Relaxed structures from a DFT study of an adlayer of CHC on Ru(0001)

They can include metastable forms and reference structures, such as a clean host or a free molecule. Learned potentials proposed many of the starting structures, and made any amorphous part.

A slab (C22H11Ru64), relaxed in rev-vdW-DF2 with the first 32 atoms held:
97
Lattice="10.8425 0 0 -5.4212 9.3898 0 0 0 25" pbc="T T F"
Ru 0 1.565 6
Ru 2.711 1.565 6
Ru 5.421 1.565 6
Ru 8.132 1.565 6
Ru -1.355 3.912 6
Ru 1.355 3.912 6
Ru 4.066 3.912 6
Ru 6.777 3.912 6
Ru -2.711 6.26 6
Ru 0 6.26 6
Ru 2.711 6.26 6
Ru 5.421 6.26 6
Ru -4.066 8.607 6
Ru -1.355 8.607 6
Ru 1.355 8.607 6
Ru 4.066 8.607 6
Ru 1.355 0.783 8.138
Ru 4.066 0.783 8.138
Ru 6.777 0.783 8.138
Ru 9.487 0.783 8.138
Ru 0 3.13 8.138
Ru 2.711 3.13 8.138
Ru 5.421 3.13 8.138
Ru 8.132 3.13 8.138
Ru -1.355 5.477 8.138
Ru 1.355 5.477 8.138
Ru 4.066 5.477 8.138
Ru 6.777 5.477 8.138
Ru -2.711 7.825 8.138
Ru 0 7.825 8.138
Ru 2.711 7.825 8.138
Ru 5.421 7.825 8.138
Ru 8.137 1.545 10.227
Ru -0.002 1.587 10.211
Ru 1.338 3.917 10.25
Ru 4.066 3.907 10.242
Ru 6.791 3.933 10.236
Ru -1.335 3.951 10.249
Ru -2.711 6.26 10.246
Ru 2.714 6.25 10.242
Ru 1.378 8.624 10.237
Ru 4.073 8.586 10.232
Ru 2.728 1.55 10.271
Ru 5.43 1.558 10.264
Ru -0.024 6.27 10.27
Ru 5.419 6.263 10.271
Ru -4.072 8.608 10.251
Ru -1.354 8.618 10.27
Ru 8.134 3.082 12.333
Ru 6.735 0.73 12.383
Ru 9.402 0.806 12.425
Ru -0.06 3.135 12.38
Ru 2.667 3.088 12.376
Ru 5.523 3.052 12.416
Ru 1.302 5.488 12.447
Ru 6.782 5.527 12.447
Ru -0.016 7.832 12.394
Ru 5.447 7.768 12.448
Ru 1.361 0.718 12.489
Ru -2.77 7.838 12.537
Ru 2.601 7.831 12.481
Ru 4.094 5.458 12.583
Ru 4.13 0.86 12.675
Ru -1.39 5.396 12.75
C 4.058 3.825 13.596
C 0.115 1.559 13.669
C 6.985 4.087 13.688
C 2.751 6.17 13.735
C 4.184 8.553 13.659
C 2.809 0.144 13.844
C 1.318 3.92 13.823
C -1.166 7.192 13.766
C 5.508 6.263 14.037
C 5.573 0.172 14.105
C -1.035 2.098 14.074
C 4.193 2.562 14.085
C 6.915 2.824 14.098
C 3.072 9.172 14.082
C -2.312 6.657 14.214
C 1.646 6.782 14.15
C -3.713 8.858 14.179
C -1.178 4.757 14.646
H 8.006 0.049 15.017
H 6.882 2.243 15.015
H 9.316 2.365 15.002
C 1.586 3.631 15.02
H 4.347 2.218 15.111
H -2.897 6.477 15.107
H 1.144 7.083 15.064
H -4.277 8.545 15.052
C 5.532 6.263 15.292
C 5.637 0.067 15.35
C -1.121 4.588 15.864
H 1.701 3.178 15.986
H 5.45 6.18 16.359
H 0.228 9.192 16.391
H -1.029 4.38 16.911

A slab (C22H11Ru64), relaxed in rev-vdW-DF2 with the first 32 atoms held:
97
Lattice="10.8425 0 0 -5.4212 9.3898 0 0 0 25" pbc="T T F"
Ru 0 1.565 6
Ru 2.711 1.565 6
Ru 5.421 1.565 6
Ru 8.132 1.565 6
Ru -1.355 3.912 6
Ru 1.355 3.912 6
Ru 4.066 3.912 6
Ru 6.777 3.912 6
Ru -2.711 6.26 6
Ru 0 6.26 6
Ru 2.711 6.26 6
Ru 5.421 6.26 6
Ru -4.066 8.607 6
Ru -1.355 8.607 6
Ru 1.355 8.607 6
Ru 4.066 8.607 6
Ru 1.355 0.783 8.138
Ru 4.066 0.783 8.138
Ru 6.777 0.783 8.138
Ru 9.487 0.783 8.138
Ru 0 3.13 8.138
Ru 2.711 3.13 8.138
Ru 5.421 3.13 8.138
Ru 8.132 3.13 8.138
Ru -1.355 5.477 8.138
Ru 1.355 5.477 8.138
Ru 4.066 5.477 8.138
Ru 6.777 5.477 8.138
Ru -2.711 7.825 8.138
Ru 0 7.825 8.138
Ru 2.711 7.825 8.138
Ru 5.421 7.825 8.138
Ru 8.14 1.537 10.248
Ru -0.007 1.582 10.219
Ru -1.341 3.938 10.241
Ru 1.337 3.908 10.216
Ru 6.779 3.941 10.221
Ru 2.711 6.232 10.213
Ru 5.385 6.225 10.247
Ru -2.696 6.291 10.239
Ru -4.044 8.627 10.243
Ru 4.094 8.593 10.222
Ru 2.723 1.527 10.276
Ru 5.423 1.568 10.304
Ru 4.078 3.914 10.261
Ru -0.047 6.283 10.29
Ru -1.35 8.603 10.254
Ru 1.332 8.601 10.261
Ru 6.767 0.723 12.345
Ru 2.702 3.099 12.328
Ru 8.101 3.081 12.316
Ru 6.756 5.524 12.332
Ru 5.462 7.763 12.314
Ru -0.104 3.126 12.411
Ru 1.317 5.516 12.362
Ru 2.729 7.867 12.358
Ru 1.389 0.722 12.509
Ru 9.411 0.801 12.484
Ru 5.481 3.082 12.508
Ru -2.782 7.835 12.546
Ru -1.425 5.411 12.721
Ru 4.161 0.891 12.757
Ru 0.122 7.795 12.788
Ru 4.083 5.407 12.998
C 1.271 3.961 13.544
C 0.14 1.544 13.702
C 6.866 4.205 13.689
C 2.545 6.407 13.726
C 4.324 8.424 13.69
C -1.323 7.134 13.846
C 2.818 0.158 13.898
C -1.013 2.06 14.124
C 6.987 2.935 14.082
C 3.528 3.698 14.14
C 3.217 9.042 14.103
C 5.61 0.042 14.155
C 4.458 2.61 14.182
C -2.491 6.561 14.191
C 1.266 6.599 14.187
C -3.69 8.835 14.198
C 2.168 3.453 14.5
C -1.075 4.719 14.587
C 4.904 5.799 14.794
H 9.332 2.344 15.042
H 7.017 2.368 15.009
H -4.293 8.5 15.037
H 2.668 9.239 15.02
H 4.867 2.212 15.116
H -3.105 6.318 15.053
H 0.79 6.271 15.113
H 1.9 2.62 15.162
C 5.794 0.085 15.396
C -0.932 4.558 15.799
C 5.296 6.001 15.94
H 5.913 0.112 16.462
H -0.768 4.34 16.835
H 5.64 6.162 16.941
